Relaxed structures from a DFT study of interstitial H in amorphous InGaZnO4 of low density (4.75 g/cm³)

They can include metastable forms and reference structures, such as a clean host or a free molecule. Learned potentials proposed many of the starting structures, and made any amorphous part.

A periodic cell (Ga24HIn24O96Zn24, charge -1), relaxed in HSE06:
169
Lattice="13.9141 0 0 0 13.9141 0 0 0 13.9141" pbc="T T T"
O 6.281 9.023 0.144
Zn 7.684 13.747 0.125
O 11.027 8.889 0.229
O 3.574 5.864 0.278
Zn 2.254 9.887 0.305
Zn 4.762 1.439 0.382
H 13.773 2.239 0.356
O 6.74 1.566 0.546
In 7.301 7.194 0.513
O 6.574 12.274 0.539
In 11.108 11.048 0.608
O 4.019 13.574 0.611
O 13.21 2.945 0.678
In 13.245 8.435 0.796
O 0.283 5.787 0.943
O 1.409 8.319 0.946
O 8.992 10.91 0.98
Zn 9.381 4.81 1.189
O 13.074 10.509 1.168
O 11.257 4.271 1.361
Zn 2.121 6.539 1.436
O 4.8 3.218 1.56
Ga 5.166 12.603 1.65
O 9 6.655 1.666
O 11.442 0.667 1.817
Zn 10.363 7.992 1.931
Zn 5.482 9.054 1.88
Zn 6.643 2.736 2.093
Zn 12.694 5.49 2.088
O 2.16 10.942 2.122
O 6.328 7.322 2.437
O 12.211 7.452 2.355
In 11.789 2.581 2.487
O 8.036 4.171 2.504
O 5.036 10.929 2.693
O 10.827 11.851 2.666
O 3.901 8.47 2.819
Ga 9.177 10.97 2.8
In 0.229 11.193 2.781
Zn 4.029 4.097 3.063
O 2.814 5.678 3.107
Zn 7.684 6.07 3.153
O 9.656 9.263 3.239
Ga 11.684 13.361 3.17
Ga 3.307 10.14 3.293
O 13.56 13.089 3.29
O 5.626 13.413 3.276
O 13.441 2.467 3.688
O 7.005 2.055 3.899
O 10.156 2.593 3.917
O 12.543 5.2 4
In 4.732 6.955 3.965
O 7.95 11.548 4.022
Ga 6.136 11.799 4.015
Ga 8.443 3.243 4.062
O 5.575 5.078 4.19
Zn 12.59 7.133 4.346
O 3.881 2.83 4.585
O 0.693 7.308 4.616
O 13.844 10.216 4.559
In 13.791 0.714 4.742
Ga 1.826 5.858 4.683
O 8.508 6.734 4.724
In 5.318 1.253 4.758
O 11.743 0.211 4.872
Ga 13.242 3.844 4.985
O 2.753 9.844 4.984
In 9.518 8.43 5.09
Ga 1.14 8.975 5.192
O 1.072 4.346 5.35
O 8.241 4.139 5.63
O 11.447 8.003 5.626
O 5.54 11.075 5.583
O 3.382 6.182 5.666
In 10.765 1.845 5.773
O 5.787 7.492 5.844
O 4.34 13.723 5.796
O 1.426 1.129 5.894
Zn 2.198 2.843 5.859
In 4.677 4.359 5.969
Zn 8.382 11.489 5.999
Zn 13.853 11.367 6.209
O 12.42 2.87 6.272
In 7.386 6.062 6.271
O 8.207 9.511 6.309
O 1.578 12.186 6.507
In 6.024 9.365 6.724
O 5.756 2.059 6.808
Ga 5.365 12.57 6.775
Zn 2.598 13.793 6.805
O 9.107 1.483 6.885
O 9.838 12.327 6.87
O 7.143 12.837 6.875
O 1.107 9.108 7.032
In 7.572 2.938 7.131
Zn 3.997 7.232 7.144
Zn 11.973 8.907 7.18
O 3.349 3.477 7.314
In 2.727 10.623 7.257
O 12.467 10.79 7.253
O 6.122 4.833 7.427
O 4.098 9.111 7.511
O 8.542 6.776 7.9
O 4.154 11.995 8.01
In 8.713 13.68 8.004
Ga 4.395 2.226 8.133
Zn 8.54 8.738 8.241
In 10.96 11.496 8.397
O 3.45 0.723 8.505
O 10.323 9.353 8.498
O 8.57 3.71 8.732
O 6.798 9.495 8.688
Ga 0.643 9.092 8.818
O 4.144 6.619 8.934
O 12.86 8.447 8.93
Ga 8.607 5.505 9.206
O 1.522 10.695 9.193
O 7.772 0.752 9.603
O 9.917 12.861 9.581
O 5.178 2.983 9.651
In 5.272 5.125 9.668
O 6.119 12.228 9.778
In 4.201 13.208 9.773
Zn 3.626 8.128 9.932
O 1.593 8.087 10.034
Ga 11.482 9.091 9.976
Ga 5.891 10.415 9.97
Zn 8.116 2.544 10.11
O 7.135 5.699 10.32
O 4.099 9.99 10.334
O 11.609 10.853 10.401
O 9.758 5.28 10.62
Ga 2.412 10.719 10.798
Ga 7.062 13.442 10.793
O 5.445 0.411 11.219
O 10.978 7.883 11.224
O 2.99 12.431 11.274
Ga 5.447 2.262 11.352
Zn 11.296 5.996 11.376
In 10.113 11.984 11.441
O 4.47 5.084 11.635
O 7.189 2.952 11.712
O 6.346 10.094 11.728
Ga 1.05 8.136 11.793
O 3.96 7.962 12.008
In 8.175 5.268 12.09
O 1.545 6.303 12.129
O 8.073 12.635 12.069
O 1.567 9.861 12.222
O 9.328 10.18 12.228
Ga 3.367 6.288 12.423
O 12.42 4.922 12.49
Ga 9.971 8.523 12.633
Ga 4.936 9.361 12.646
O 13.392 7.686 12.705
O 4.392 2.56 12.785
O 8.657 7.268 12.825
Zn 3.709 12.457 13.023
Ga 13.908 5.884 13.086
O 11.205 12.591 13.128
O 9.461 4.012 13.308
In 7.594 10.809 13.277
Zn 8.202 2.471 13.355
Ga 11.65 3.493 13.508
In 11.166 0.751 13.58
O 9.154 0.855 13.57
O 3.957 10.603 13.608
In 4.942 4.374 13.676
O 6.791 5.317 13.696
